Relaxed crystal structures

CsLaRh4As4 (P4/mmm), relaxed in r2SCAN+rVV10:
{"group": "P4/mmm", "cell": {"a": 3.99, "c": 13.347}, "sites": [["La", "1a", 0, 0, 0], ["Cs", "1d", 0.5, 0.5, 0.5], ["Rh", "4i", 0, 0.5, 0.2251], ["As", "2h", 0.5, 0.5, 0.1192], ["As", "2g", 0, 0, 0.3286]]}

CsLaRh4As4 (P4/mmm), relaxed in PBEsol:
{"group": "P4/mmm", "cell": {"a": 3.98, "c": 13.162}, "sites": [["La", "1a", 0, 0, 0], ["Cs", "1d", 0.5, 0.5, 0.5], ["Rh", "4i", 0, 0.5, 0.2236], ["As", "2h", 0.5, 0.5, 0.1161], ["As", "2g", 0, 0, 0.329]]}

CsAcRh4As4 (P4/mmm), relaxed in r2SCAN+rVV10:
{"group": "P4/mmm", "cell": {"a": 4.001, "c": 13.613}, "sites": [["Ac", "1a", 0, 0, 0], ["Cs", "1d", 0.5, 0.5, 0.5], ["Rh", "4i", 0, 0.5, 0.2309], ["As", "2h", 0.5, 0.5, 0.128], ["As", "2g", 0, 0, 0.3323]]}

RbAcRh4As4 (P4/mmm), relaxed in r2SCAN+rVV10:
{"group": "P4/mmm", "cell": {"a": 3.999, "c": 13.178}, "sites": [["Ac", "1a", 0, 0, 0], ["Rb", "1d", 0.5, 0.5, 0.5], ["Rh", "4i", 0, 0.5, 0.2386], ["As", "2h", 0.5, 0.5, 0.1321], ["As", "2g", 0, 0, 0.3433]]}

KAcRh4As4 (P4/mmm), relaxed in r2SCAN+rVV10:
{"group": "P4/mmm", "cell": {"a": 3.999, "c": 12.8}, "sites": [["Ac", "1a", 0, 0, 0], ["K", "1d", 0.5, 0.5, 0.5], ["Rh", "4i", 0, 0.5, 0.2455], ["As", "2h", 0.5, 0.5, 0.1356], ["As", "2g", 0, 0, 0.3534]]}

LaAuAs2 (Pnma), relaxed in r2SCAN+rVV10:
{"group": "Pnma", "cell": {"a": 20.877, "b": 4.107, "c": 4.184}, "sites": [["La", "4c", 0.1187, 0.25, 0.7169], ["Au", "4c", 0.2495, 0.25, 0.2085], ["As", "4c", 0.3366, 0.25, 0.7187], ["As", "4c", 0.0025, 0.25, 0.1881]]}

CsLaRh4As4 (P4mm), relaxed in r2SCAN+rVV10:
{"group": "P4mm", "cell": {"a": 4.314, "c": 11.516}, "sites": [["La", "1a", 0, 0, 0], ["As", "1b", 0.5, 0.5, 0.1113], ["Rh", "2c", 0.5, 0, 0.2242], ["As", "1a", 0, 0, 0.3248], ["Cs", "1b", 0.5, 0.5, 0.5149], ["Rh", "1a", 0, 0, 0.7033], ["As", "2c", 0.5, 0, 0.7921], ["Rh", "1b", 0.5, 0.5, 0.8986]]}

KAcRh4As4 (Cmmm), relaxed in r2SCAN+rVV10:
{"group": "Cmmm", "cell": {"a": 12.479, "b": 5.681, "c": 5.677}, "sites": [["Ac", "2a", 0, 0, 0], ["K", "2c", 0.5, 0, 0.5], ["Rh", "8m", 0.25, 0.25, 0.2491], ["As", "4g", 0.3613, 0, 0], ["As", "4h", 0.1395, 0, 0.5]]}

KAcRh4As4 (C2/m), relaxed in r2SCAN+rVV10:
{"group": "C2/m", "cell": {"a": 13.224, "b": 4.007, "c": 8.01, "beta": 107.73}, "sites": [["Ac", "2a", 0, 0, 0], ["K", "2c", 0, 0, 0.5], ["Rh", "4i", 0.2483, 0, 0.8753], ["Rh", "4i", 0.2503, 0, 0.3741], ["As", "4i", 0.361, 0, 0.1779], ["As", "4i", 0.3594, 0, 0.6826]]}
